Relaxed surfaces of Na2SiOS2 (Cmc21)

Miller indices refer to the conventional cell with roughly a = 13.2 Å, b = 7.2 Å, c = 5.3 Å. A slab's termination, or an adsorbate's site, needn't be the most stable one. Unless it was free, the lattice is the bulk crystal's, which may come from another functional.

A (100) slab (8 Na, 4 O, 8 S and 4 Si atoms), relaxed in r2SCAN:
24
Lattice="5.3009 0 0 0 6.9517 0 0 0 25.418" pbc="T T F"
Na 2.668 1.269 7.633
S 0.014 1.601 7.594
S 2.665 5.351 7.594
Na 0.017 5.682 7.633
Si 0.328 2.6 9.392
O 1.976 3.005 9.415
O 4.626 3.947 9.415
Si 2.978 4.352 9.392
S 5.267 1.569 11.174
S 2.617 5.383 11.174
Na 2.619 1.277 11.462
Na 5.269 5.674 11.462
Na 5.269 2.199 13.956
Na 2.619 4.753 13.956
S 2.617 1.907 14.244
S 5.267 5.045 14.244
O 4.626 0.471 16.003
Si 2.978 0.876 16.026
Si 0.328 6.076 16.026
O 1.976 6.481 16.003
S 2.665 1.875 17.824
Na 0.017 2.207 17.785
Na 2.668 4.745 17.785
S 0.014 5.077 17.824

A (110) slab (8 Na, 4 O, 8 S and 4 Si atoms), relaxed in r2SCAN with the first 8 atoms held:
24
Lattice="5.3009 0 0 0 7.4428 0 0 0 26.7617" pbc="T T F"
S 2.636 0.834 11.151
Na 5.289 1.187 11.329
S 2.636 5.131 12.812
Na 5.289 5.078 13.205
Na 2.639 2.364 13.557
S 5.287 2.312 13.95
Na 2.639 6.255 15.433
S 5.287 6.609 15.611
S 0.016 6.622 7.846
Na 2.655 7.121 8.016
S 0.026 3.385 9.396
Si 0.332 5.446 9.511
Na 2.674 3.269 9.698
O 1.999 5.617 9.908
O 4.638 6.029 10.757
Si 3.006 6.226 11.09
Si 0.356 1.216 15.672
O 1.987 1.414 16.005
O 4.65 1.826 16.854
Na 0.024 4.174 17.063
Si 2.982 1.996 17.25
S 2.676 4.058 17.365
Na 0.004 0.322 18.746
S 2.666 0.82 18.916

A (112) slab (20 Na, 10 O, 20 S and 10 Si atoms), relaxed in r2SCAN with the first 21 atoms held:
60
Lattice="7.4428 0 0 -0.9496 13.3883 0 0 0 26.6773" pbc="T T F"
O 1.844 3.991 11.178
Na 4.434 4.805 11.542
O 4.649 9.918 11.509
S -0.116 11.335 11.61
Si 5.274 11.402 11.966
S 6.609 3.092 12.278
Na 2.059 9.623 12.351
Si 1.219 3.304 12.571
S 2.312 1.566 12.936
Na 5.611 7.901 13.094
Na 5.078 0.883 13.233
S 0.935 7.215 13.386
O 5.091 11.735 13.612
O 1.402 4.273 13.943
S 4.08 5.69 14.044
Na 0.238 12.549 13.976
Si 2.027 5.758 14.4
S 2.413 10.835 14.712
Na 6.255 3.979 14.785
Si 4.466 11.047 15.005
S 5.559 9.31 15.369
S 6.685 1.12 7.321
S 1.427 12.885 7.974
Si 1.043 0.98 8.163
Na 5.961 5.165 8.324
Na 4.299 12.002 8.29
S 1.086 5.037 8.412
Na 3.194 6.675 8.504
O 5.257 10.086 8.879
Na 0.024 10.421 8.996
S 4.05 3.507 9.098
O 1.352 2.076 9.346
Si 2.034 3.6 9.578
S 2.414 8.966 9.634
Na 6.073 1.845 9.953
Si 4.516 9.221 9.973
S 5.391 7.238 10.184
Na 0.719 6.724 10.68
Na 2.482 0.004 10.76
S 4.206 12.866 10.922
Na 2.39 2.526 15.542
S 4.981 1.553 15.733
Na 0.803 8.813 15.663
O 1.731 5.971 16.002
O 4.705 12.042 16.339
S 0.845 0.294 16.398
Si 6.202 0.197 16.817
Na 4.481 6.259 16.876
Na 2.258 12.31 17.038
S 6.728 4.645 17.445
Si 1.226 5.394 17.478
Na 5.59 10.279 17.952
S 2.595 3.966 18.112
Na 4.85 2.502 18.285
O 5.974 0.508 18.361
Na 0.459 2.075 18.447
O 1.289 6.81 18.356
S 1.011 9.868 18.389
Si 2.09 8.182 18.63
S 4.045 8.067 19.023

A (310) slab (12 Na, 6 O, 12 S and 6 Si atoms), relaxed in r2SCAN with the first 14 atoms held:
36
Lattice="5.3009 0 0 0 12.3308 0 0 0 28.0028" pbc="T T F"
S 5.287 2.288 11.487
S 2.636 10.043 12.806
Na 5.289 10.193 13.172
Si 0.339 2.208 13.54
S 2.636 5.49 13.508
Na 5.289 5.885 13.486
O 1.983 2.54 13.749
O 4.633 3.339 14.254
S 5.287 0.389 14.495
Si 2.99 3.671 14.463
Na 2.639 12.324 14.517
Na 2.639 8.016 14.831
S 5.287 8.167 15.197
S 2.636 3.591 16.516
Na 2.68 9.676 7.693
S 0.045 9.035 7.751
S 2.717 11.911 9.71
Si 0.357 8.684 9.77
Na 0.064 12.149 9.949
O 2.019 9.002 10.057
S 0.018 6.8 10.59
O 4.671 9.782 10.618
Si 3.027 10.122 10.768
Na 2.665 6.648 10.88
Na 2.646 1.979 11.3
Na 5.296 3.899 16.702
Na 0.015 11.561 17.123
Si 0.376 8.088 17.235
O 2.02 8.428 17.384
S 2.668 11.409 17.412
O 4.669 9.208 17.945
Na 2.714 6.061 18.054
Si 3.007 9.525 18.233
S 0.066 6.299 18.293
Na 0.03 8.533 20.31
S 2.695 9.175 20.252

A (510) slab (20 Na, 10 O, 20 S and 10 Si atoms), relaxed in r2SCAN with the first 32 atoms held:
60
Lattice="5.3009 0 0 0 18.5837 0 0 0 29.9934" pbc="T T F"
Si 0.339 2.442 12.229
Na 2.639 8.391 12.334
O 1.983 2.808 12.367
S 2.636 16.474 12.407
O 4.633 3.693 12.702
S 5.287 8.611 12.663
Na 5.289 16.694 12.736
Si 2.99 4.059 12.841
S 5.287 0.85 13.528
Na 2.639 0.467 13.628
Na 5.289 12.535 13.903
S 2.636 12.152 14.004
Si 0.339 8.943 14.69
O 1.983 9.31 14.829
Na 2.639 14.892 14.796
S 2.636 4.391 14.869
S 5.287 15.113 15.125
Na 5.289 4.612 15.198
O 4.633 10.194 15.164
Si 2.99 10.561 15.303
S 5.287 7.352 15.99
Na 2.639 6.968 16.09
Na 5.289 0.453 16.365
S 2.636 0.07 16.466
Si 0.339 15.444 17.152
Na 2.639 2.809 17.258
S 2.636 10.892 17.331
O 1.983 15.811 17.291
S 5.287 3.03 17.587
O 4.633 16.695 17.626
Na 5.289 11.113 17.66
Si 2.99 17.062 17.765
Na 2.685 15.138 7.47
S 0.049 14.525 7.643
S 2.732 17.739 9.013
Na 0.082 17.994 9.221
Si 0.363 14.575 9.691
O 2.026 14.948 9.903
Na 2.677 1.901 10.041
S 0.023 2.11 10.195
O 4.677 15.817 10.31
Si 3.034 16.184 10.388
S 0.028 12.891 10.869
Na 2.676 12.871 11.232
S 2.663 5.626 11.503
Na 0.015 5.943 11.685
Na 2.666 13.56 18.309
S 0.013 13.878 18.49
Na 0.025 6.633 18.761
S 2.679 6.613 19.124
Si 0.383 3.32 19.605
O 2.027 3.687 19.683
S 2.673 17.393 19.799
Na 0.026 17.603 19.952
O 4.676 4.556 20.09
Si 3.014 4.928 20.303
Na 2.732 1.51 20.772
S 0.082 1.765 20.981
S 2.699 4.979 22.35
Na 0.035 4.365 22.523

A (113) slab (28 Na, 14 O, 28 S and 14 Si atoms), relaxed in r2SCAN with the first 30 atoms held:
84
Lattice="7.4428 0 0 2.2969 19.188 0 0 0 26.551" pbc="T T F"
Na 5.611 7.538 11.325
S 0.935 6.821 11.528
S 5.66 16.152 11.603
O 1.402 3.832 11.707
Si 7.712 16.325 11.922
S 4.08 5.225 11.987
S 8.805 14.555 12.062
Si 2.027 5.247 12.348
O 5.091 11.276 12.325
Na 4.129 13.84 12.271
Na 6.255 3.433 12.505
Na 7.681 12.037 12.789
Na 2.364 1.631 13.023
S 5.131 0.914 13.226
S 2.413 10.244 13.302
O 7.896 17.112 13.405
Si 4.466 10.417 13.62
S 3.131 18.505 13.685
S 5.559 8.647 13.761
O 1.844 5.368 14.023
Na 8.325 7.932 13.969
Si 8.52 18.527 14.046
Na 5.306 16.714 14.203
Na 4.434 6.129 14.488
Na 8.857 14.911 14.721
S 4.181 14.194 14.924
S 6.609 4.336 15
O 4.649 11.204 15.103
Si 1.219 4.509 15.318
S 7.327 12.597 15.383
Na 7.593 10.083 7.808
S 7.791 18.585 8.038
S 5.949 7.871 8.088
S 2.492 8.657 8.125
Na 0.304 0.797 8.255
S 3.1 16.503 8.686
Si 4.356 8.826 8.834
O 7.587 15.56 8.831
Na 1.033 6.077 8.887
Na 5.378 17.943 8.876
O 2.035 4.181 9.122
Si 8.463 16.867 9.051
Na 5.582 14.735 9.186
Na 9.078 13.978 9.4
Na 4.178 3.887 9.475
S 6.699 2.92 9.725
S 4.006 12.466 9.675
Si 1.32 3.2 10.14
S 2.316 1.284 10.187
S 7.222 11.206 10.171
O 4.562 9.555 10.28
Na 5.266 0.539 10.552
Si 5.193 11.113 10.672
O 8.374 17.295 10.74
Na 1.887 9.374 10.844
Na 3.26 17.616 11.202
S 2.306 2.735 15.514
Na 5.008 2.199 15.713
Si 5.277 12.626 15.671
O 8.337 18.525 15.682
Na 2.067 10.787 15.988
Na 1.367 0.246 16.316
S 1.019 8.381 16.635
Na 5.73 8.795 16.601
O 1.435 5.331 16.705
S 5.654 17.598 16.806
Si 7.708 17.767 17.022
S 4.091 6.679 17.289
O 4.961 12.639 17.317
Na 3.959 15.603 17.361
S 8.693 15.942 17.366
Si 1.989 6.688 17.528
Na 6.675 5.348 17.929
Na 7.767 13.303 18.035
Na 2.47 3.625 18.242
O 8.079 18.884 18.195
S 5.238 2.736 18.519
Si 4.571 11.57 18.478
Si 6.432 1.114 18.597
S 2.598 11.39 18.808
S 0.948 1.139 18.98
O 1.368 6.496 18.976
S 6.163 10.692 19.287
Na 1.078 8.679 19.423

A (111) slab (12 Na, 6 O, 12 S and 6 Si atoms), relaxed in r2SCAN with the first 12 atoms held:
36
Lattice="7.4428 0 0 3.2466 8.117 0 0 0 26.3113" pbc="T T F"
Na 2.364 0.126 11.424
S 8.377 7.677 11.909
S 6.609 3.411 12.088
Si 8.662 3.701 12.304
S 4.08 6.419 12.994
S 2.312 2.152 13.173
O 8.845 5.037 13.323
Si 9.47 6.59 13.313
Na 5.078 1.59 13.662
Na 6.255 5.008 14.214
O 9.287 7.401 14.784
Na 1.187 0.169 14.887
Na 5.471 4.433 7.495
S 6.632 0.11 7.848
S 8.143 4.037 7.95
Si 0.945 0.23 8.762
S 3.868 2.792 8.891
S 5.548 6.864 8.992
Si 1.868 3.115 9.361
Na 8.421 6.267 9.485
O 1.235 1.549 9.694
Na 6.04 1.662 10.119
O 1.853 4.012 10.795
Na 4.303 4.603 10.955
Na 2.401 3.956 15.297
S 4.975 3.113 15.748
S 6.7 6.809 16.365
Si 8.766 7.256 16.385
S 0.877 2.115 16.702
O 5.674 0.601 17.136
Si 6.258 2.174 17.181
Na 3.382 1.266 17.409
S 2.47 5.835 17.377
Na 4.993 4.936 17.751
Na 8.001 4.193 18.444
O 6.042 3.006 18.52

A (101) slab (20 Na, 10 O, 20 S and 10 Si atoms), relaxed in r2SCAN with the first 20 atoms held:
60
Lattice="6.9517 0 0 0 14.1898 0 0 0 27.0243" pbc="T T F"
Si 0.865 6.968 11.902
Si 2.611 14.063 11.902
S 1.583 1.655 12.239
S 1.893 8.75 12.239
Na 5.692 1.867 12.327
Na 4.736 8.962 12.327
Na 2.216 4.246 13.285
Na 1.26 11.341 13.285
S 5.059 4.46 13.368
O 0.473 6.354 13.427
S 5.369 11.555 13.368
O 3.003 13.449 13.427
Si 6.087 5.978 14.361
Si 4.341 13.073 14.361
S 5.369 0.665 14.697
S 5.059 7.76 14.697
Na 1.26 0.877 14.786
Na 2.216 7.972 14.786
Na 4.736 3.256 15.744
Na 5.692 10.351 15.744
Na 4.177 3.575 7.976
Na 6.251 10.67 7.976
S 5.311 6.378 8.306
S 5.116 13.473 8.306
Na 0.801 0.358 8.92
O 2.924 1.558 8.899
Na 2.675 7.453 8.92
O 0.552 8.653 8.899
Si 4.25 0.844 9.463
Si 6.178 7.939 9.463
S 5.754 2.389 9.681
S 4.674 9.484 9.681
Na 1.495 3.025 9.97
Na 1.981 10.12 9.97
Na 5.092 5.244 10.799
S 1.998 5.547 10.839
Na 5.335 12.339 10.799
S 1.478 12.642 10.839
O 4.007 0.2 11.041
O 6.42 7.295 11.041
O 6.523 5.352 15.834
O 3.904 12.447 15.834
S 2.01 3.511 15.853
S 1.466 10.606 15.853
Si 0.926 5.046 16.767
Si 2.55 12.141 16.767
S 1.872 6.821 17.223
S 1.604 13.916 17.223
Na 4.638 7.013 17.39
Na 5.79 14.108 17.39
O 0.309 4.314 18.136
O 3.167 11.409 18.136
Na 2.155 2.275 18.338
Na 1.321 9.37 18.338
S 4.979 2.371 18.5
S 5.448 9.466 18.5
Si 5.802 4.184 18.851
Si 4.625 11.279 18.851
S 5.044 5.719 19.82
S 5.384 12.814 19.82
